Relaxed structures from a DFT study of the aqueous cleavage of the Ge-O bond of Ge(OH)3-OGe(OH)3 (a cluster model of GeO2) by water; 3 further explicit waters

They can include metastable forms and fragments. Learned potentials proposed many of the starting structures.

The reactants' complex (2 Ge, 14 H and 11 O atoms, singlet), relaxed in B3LYP-D4 in a continuum of water:
27
pbc="F F F"
O 1.534 -0.327 -1.073
Ge 0.126 -1.174 -1.755
O 0.667 -2.594 -2.66
O -0.836 -0.126 -2.806
O -0.873 -1.883 -0.476
Ge -1.307 -1.359 1.161
O -1.498 0.405 1.249
O -2.874 -2.142 1.413
O -0.14 -1.963 2.344
O 0.974 2.306 -0.753
O 0.796 1.603 1.942
O -1.689 1.809 -1.088
O 2.186 -0.797 1.549
H 1.385 0.656 -1.014
H 1.249 -2.364 -3.403
H -1.227 0.619 -2.281
H -1.774 1.316 -0.233
H -3.259 -1.937 2.281
H 0.766 -1.611 2.142
H 1.396 3.013 -1.265
H 0.012 2.333 -0.972
H 1.397 0.827 1.964
H -0.661 0.856 1.571
H 0.967 2.004 1.061
H -2.471 2.376 -1.164
H 3.087 -1.12 1.698
H 2.066 -0.725 0.57

The products' complex (2 Ge, 14 H and 11 O atoms, singlet), relaxed in B3LYP-D4 in a continuum of water:
27
pbc="F F F"
O 0.593 0.667 2.73
Ge -0.308 1.82 1.735
O -2.061 1.613 1.766
O -0.127 3.441 2.438
O 0.213 1.752 0.031
Ge -1.714 -1.372 -0.79
O -2.696 -0.766 0.58
O -1.103 0.073 -1.61
O -2.685 -2.313 -1.935
O 1.491 -1.366 1.157
O 2.458 0.4 -0.634
O -0.484 -2.527 -0.287
O 1.304 -0.421 -2.936
H 0.908 -0.116 2.208
H -2.326 0.757 1.348
H 0.802 3.681 2.584
H -2.932 -1.465 1.213
H -0.684 0.723 -0.98
H -3.461 -1.824 -2.255
H 2.134 -1.981 1.541
H 1.993 -0.804 0.512
H 1.117 1.364 -0.112
H 3.36 0.748 -0.709
H 0.394 -0.254 -2.596
H 0.24 -2.113 0.255
H 2.176 0.123 -1.546
H 1.398 0.16 -3.707

An intermediate (2 Ge, 14 H and 11 O atoms, singlet), relaxed in B3LYP-D4 in a continuum of water:
27
pbc="F F F"
O 0.167 2.611 0.766
Ge -0.168 1.789 -0.766
O -1.853 1.203 -0.85
O 0.061 2.936 -2.097
O 1.004 0.532 -1.133
Ge 1.592 -1.002 -0.415
O 3.39 -0.611 -0.544
O 1.548 -1.168 1.392
O 1.719 -2.41 -1.523
O -1.769 -1.09 -2.439
O 0.071 0.696 2.702
O -2.025 -0.367 1.4
O -0.35 -1.697 -0.255
H 0.141 1.986 1.536
H -2.082 0.697 -0.032
H -0.535 3.7 -2.04
H 3.578 0.28 -0.211
H 2.455 -1.086 1.73
H 2.611 -2.433 -1.904
H -1.956 -0.216 -2.026
H -2.629 -1.531 -2.507
H 0.32 0.802 3.632
H 0.67 0.005 2.32
H -1.427 0.029 2.079
H -2.751 -0.801 1.872
H -0.853 -1.594 -1.113
H -0.929 -1.261 0.426

An intermediate (2 Ge, 14 H and 11 O atoms, singlet), relaxed in B3LYP-D4 in a continuum of water:
27
pbc="F F F"
O -2.914 -1.336 0.456
Ge -2.2 -1.103 -1.162
O -3.152 -2.045 -2.332
O -2.371 0.599 -1.707
O -0.503 -1.488 -1.188
Ge 0.874 -1.119 0.071
O 1.603 0.07 -1.132
O 1.422 -2.84 0.001
O 2.209 -0.705 1.33
O -1.171 2.02 0.397
O -0.371 -0.513 1.272
O 2.396 1.859 2.01
O 1.272 2.447 -0.199
H -2.203 -1.111 1.094
H -3.251 -2.975 -2.07
H -3.297 0.854 -1.856
H 1.105 0.003 -1.963
H 0.857 -3.324 -0.622
H 3.07 -1.063 1.066
H -1.643 1.721 -0.412
H 0.26 2.381 0.017
H -0.972 1.167 0.851
H 0.038 -0.378 2.142
H 3.328 2.116 2.082
H 2.396 0.874 1.812
H 1.463 1.554 -0.665
H 1.756 2.337 0.709

An intermediate (2 Ge, 14 H and 11 O atoms, singlet), relaxed in B3LYP-D4 in a continuum of water:
27
pbc="F F F"
O -1.772 0.553 1.585
Ge -1.559 1.032 -0.103
O -1.12 2.736 -0.277
O -3.063 0.832 -1.003
O -0.239 0.063 -0.872
Ge -0.13 -2.021 -0.834
O -1.903 -1.807 -0.576
O 0.482 -1.916 -2.517
O -0.026 -3.844 -0.685
O 1.29 2.68 1.13
O 1.997 1.342 -1.132
O 1.033 -1.735 0.519
O 0.826 0.261 2.342
H -0.886 0.448 2.018
H -0.291 2.912 0.229
H -3.225 -0.123 -1.114
H -2.317 -2.639 -0.296
H 0.42 -1.011 -2.862
H 0.642 0.56 -1.001
H 1.761 3.338 1.663
H 1.2 1.872 1.693
H 1.985 1.911 -1.918
H 1.901 1.955 -0.363
H 1.375 -2.581 0.85
H -0.494 -4.291 -1.407
H 1.131 -0.036 3.212
H 0.98 -0.493 1.716
